Relaxed point defects in Cu2InGaTe2Se2 (C2)

Each is one defect in a periodic cell, named by the atoms that it adds and removes. Nearby atoms may have rearranged, and its site needn't be the most stable one. Unless it was free, the lattice is the bulk crystal's, which may come from another functional.

Sb in place of one Te atom (Cu32Ga16In16SbSe32Te31, charge -1), relaxed in r2SCAN+rVV10:
128
Lattice="-8.3229 -11.7436 8.346 8.3229 -11.7436 -8.346 8.3484 -11.7436 8.3554" pbc="T T T"
Se 8.335 -13.149 -6.359
Ga 6.271 -14.474 -6.263
Sb 5.979 -10.092 -4.323
In 4.165 -17.591 -4.173
Te 10.258 -15.959 -4.229
Cu 4.155 -11.787 -4.166
In 8.201 -11.625 -4.168
Te 6.399 -15.957 -4.108
In 4.155 -5.887 -4.145
Se 8.325 -19.025 -2.197
Se 4.147 -13.165 -2.205
Ga 6.252 -20.368 -2.081
Cu 2.075 -20.29 -2.08
Cu 10.418 -20.295 -2.074
Ga 2.084 -14.496 -2.075
Cu 6.26 -14.408 -2.083
Cu 2.091 -8.55 -2.089
Se 4.176 -19.028 -1.967
Se 12.516 -19.033 -1.962
Se 8.353 -13.142 -1.976
Se 4.174 -7.287 -1.944
Te 1.926 -21.831 -0.054
Te 10.274 -21.843 -0.053
Te 6.099 -15.962 -0.064
Te 1.936 -10.103 -0.066
In 4.159 -23.465 0.007
In 12.522 -23.471 0.029
In 0.004 -17.608 0.01
Cu 4.166 -17.639 0.003
In 8.337 -17.594 0.013
Cu 12.49 -17.632 -0.005
Cu 8.311 -11.766 -0.001
In 4.199 -11.718 -0.01
Cu 4.159 -5.893 0.005
Cu -0.012 -0.025 0.016
Te 6.406 -21.837 0.071
Te 14.744 -21.813 0.087
Te 2.233 -15.966 0.07
Te 10.57 -15.954 0.068
Te 6.408 -10.062 0.065
Te 2.235 -4.213 0.071
Se 8.323 -24.9 1.976
Se 4.157 -19.025 1.971
Se 12.475 -19.003 1.965
Se -0.011 -13.159 1.972
Se 8.326 -13.152 1.974
Se 4.157 -7.277 1.974
Cu 2.089 -26.162 2.093
Ga 6.253 -26.245 2.087
Cu 10.412 -26.173 2.095
Ga 2.081 -20.376 2.119
Ga 10.428 -20.372 2.102
Cu -2.094 -20.27 2.1
Cu 6.251 -20.29 2.094
Ga -2.084 -14.51 2.092
Ga 6.256 -14.496 2.093
Cu 2.088 -14.42 2.093
Ga 2.092 -8.634 2.082
Cu -2.08 -8.548 2.087
Se 4.184 -24.902 2.21
Se 12.51 -24.925 2.212
Se 0.013 -19.023 2.211
Se 8.348 -19.031 2.214
Se 4.182 -13.156 2.204
Se 0.019 -7.287 2.206
Te 10.27 -27.711 4.125
Te 6.086 -21.835 4.116
Te 1.94 -15.963 4.116
Te 10.28 -15.963 4.116
Te -2.229 -10.095 4.111
Te 6.104 -10.093 4.092
In 4.165 -29.341 4.183
Te 6.404 -27.707 4.246
Cu 4.156 -23.517 4.177
In 8.319 -23.462 4.181
Te 2.233 -21.853 4.244
Te 10.558 -21.85 4.25
Cu 0.009 -17.651 4.19
In 4.175 -17.603 4.182
Cu 8.344 -17.639 4.181
Te -1.931 -15.976 4.242
Te 6.411 -15.963 4.248
Cu 4.174 -11.772 4.175
In 0.008 -11.731 4.179
Te 2.243 -10.093 4.245
Cu 0.002 -5.897 4.175
Se 4.16 -24.899 6.149
Se 8.341 -19.03 6.148
Se -4.17 -13.156 6.147
Se 8.326 -30.771 6.15
Ga -2.085 -20.448 6.151
Se -0.002 -19.042 6.151
Se 4.172 -13.148 6.153
Ga 6.261 -32.139 6.26
Ga 2.07 -26.222 6.267
Cu 6.25 -26.163 6.269
Ga 6.266 -20.366 6.265
Cu 2.093 -20.291 6.254
Ga 2.106 -14.501 6.27
Cu -2.075 -14.426 6.261
Cu 6.264 -14.42 6.273
Se 8.349 -24.904 6.386
Se 4.194 -19.029 6.391
Se 0.024 -13.162 6.384
Se 8.355 -13.149 6.393
Te 6.114 -27.714 8.289
Te 1.933 -21.837 8.281
In 0.016 -17.617 8.326
Te -2.221 -15.972 8.286
Te 6.112 -15.966 8.297
In 4.171 -23.465 8.353
Cu 8.346 -23.516 8.356
Te 6.415 -21.837 8.419
Cu 4.18 -17.64 8.356
In 8.35 -17.596 8.352
Te 2.245 -15.969 8.421
Cu 0.015 -11.771 8.351
Se 4.171 -19.03 10.325
Cu 2.095 -26.16 10.442
Ga 2.094 -20.374 10.437
Cu -2.069 -20.28 10.431
Se 4.195 -24.899 10.561
Se 0.028 -19.02 10.558
In 0.014 -23.473 12.527
Cu 4.18 -23.513 12.531
Cu 0.011 -17.64 12.529
Te 2.25 -21.834 12.597
Ga 2.1 -26.243 14.615

Sb in place of one Te atom (Cu32Ga16In16SbSe32Te31, atomic moments summing to 0.7 μB), relaxed in r2SCAN+rVV10:
128
Lattice="-8.3229 -11.7436 8.346 8.3229 -11.7436 -8.346 8.3484 -11.7436 8.3554" pbc="T T T"
Se 8.333 -13.159 -6.364
Ga 6.279 -14.502 -6.264
Sb 5.997 -10.06 -4.346
In 4.168 -17.604 -4.172
Te 10.261 -15.962 -4.229
In 8.177 -11.701 -4.152
Te 6.401 -15.963 -4.101
In 4.155 -5.869 -4.142
Se 8.326 -19.027 -2.195
Se 4.163 -13.153 -2.207
Ga 6.252 -20.369 -2.08
Cu 2.077 -20.29 -2.079
Cu 10.42 -20.293 -2.075
Ga 2.09 -14.507 -2.083
Cu 6.261 -14.417 -2.077
Cu 2.089 -8.534 -2.071
Se 4.176 -19.03 -1.962
Se 12.516 -19.032 -1.962
Se 8.355 -13.158 -1.955
Se 4.171 -7.272 -1.936
Te 1.925 -21.836 -0.058
Te 10.269 -21.838 -0.052
Te 6.096 -15.969 -0.057
Te 1.935 -10.1 -0.059
In 4.163 -23.467 0.006
In 12.514 -23.466 0.006
In -0.001 -17.605 0.008
Cu 4.162 -17.643 0.006
In 8.338 -17.595 0.012
Cu 12.495 -17.615 -0.02
Cu -0.001 -11.77 0.006
Cu 8.315 -11.762 0.005
In 4.193 -11.712 0.004
In 0.005 -5.857 0.002
Cu 4.165 -5.884 0.017
Cu -0.005 -0.03 0.016
Te 6.405 -21.835 0.073
Te 14.745 -21.824 0.071
Te 2.236 -15.965 0.072
Te 10.57 -15.95 0.071
Te 6.408 -10.064 0.066
Te 2.236 -4.213 0.072
Se 8.334 -24.894 1.978
Se 4.144 -19.03 1.975
Se 12.472 -18.977 1.955
Se -0.009 -13.157 1.974
Se 8.324 -13.152 1.975
Se 4.162 -7.278 1.976
Cu 2.095 -26.164 2.097
Ga 6.259 -26.244 2.094
Cu 10.417 -26.176 2.093
Ga 2.074 -20.389 2.111
Ga 10.434 -20.356 2.088
Cu 6.241 -20.289 2.095
Ga -2.083 -14.5 2.095
Ga 6.256 -14.496 2.093
Cu 2.086 -14.42 2.092
Ga 2.094 -8.628 2.09
Cu -2.079 -8.549 2.091
Se 4.186 -24.897 2.215
Se 12.522 -24.923 2.196
Se 0.001 -19.029 2.22
Se 8.344 -19.035 2.22
Se 4.18 -13.157 2.205
Se 0.019 -7.287 2.211
Te 10.275 -27.712 4.119
Te 6.102 -21.836 4.114
Te 1.936 -15.965 4.113
Te 10.273 -15.961 4.119
Te -2.232 -10.094 4.114
Te 6.103 -10.092 4.094
In 4.172 -29.343 4.184
Cu 4.156 -23.502 4.18
In 8.342 -23.48 4.187
Cu 12.486 -23.532 4.16
Cu 0.006 -17.644 4.19
In 4.173 -17.603 4.183
Cu 8.341 -17.638 4.182
Te -1.928 -15.968 4.246
Te 6.41 -15.965 4.248
Cu -4.168 -11.768 4.178
Cu 4.174 -11.771 4.175
In 0.008 -11.727 4.18
Te 2.246 -10.092 4.247
Cu 0.007 -5.899 4.179
Te 6.411 -27.703 4.251
Te 2.196 -21.869 4.251
Te 10.586 -21.819 4.263
Se 4.171 -24.894 6.15
Se -0.013 -19.048 6.143
Se 8.332 -19.032 6.146
Se -4.17 -13.155 6.148
Se 4.169 -13.156 6.146
Se 8.33 -30.771 6.152
Ga -2.102 -20.438 6.175
Ga 6.261 -32.131 6.254
Ga 2.087 -26.231 6.265
Cu 6.265 -26.158 6.269
Ga 6.256 -20.366 6.276
Cu 2.087 -20.297 6.252
Ga 2.097 -14.5 6.269
Cu -2.074 -14.419 6.265
Cu 6.264 -14.421 6.272
Se 8.366 -24.899 6.393
Se 4.181 -19.031 6.392
Se 0.023 -13.157 6.387
Se 8.354 -13.151 6.396
Te 6.118 -27.702 8.29
Te 1.937 -21.837 8.286
In 0.008 -17.62 8.332
Te -2.218 -15.962 8.289
Te 6.113 -15.974 8.29
In 4.173 -23.466 8.36
Te 6.418 -21.837 8.423
Cu 4.178 -17.642 8.357
Te 2.244 -15.972 8.417
Cu 0.013 -11.767 8.353
Se 4.173 -19.032 10.324
Cu 6.238 -31.994 10.415
Cu 2.093 -26.158 10.445
Ga 2.098 -20.375 10.441
Cu -2.065 -20.28 10.433
Se 4.193 -24.899 10.566
Se 0.031 -19.021 10.561
In 0.016 -23.473 12.53
Cu 0.014 -17.64 12.531
Te 2.253 -21.834 12.6
Ga 2.101 -26.24 14.618
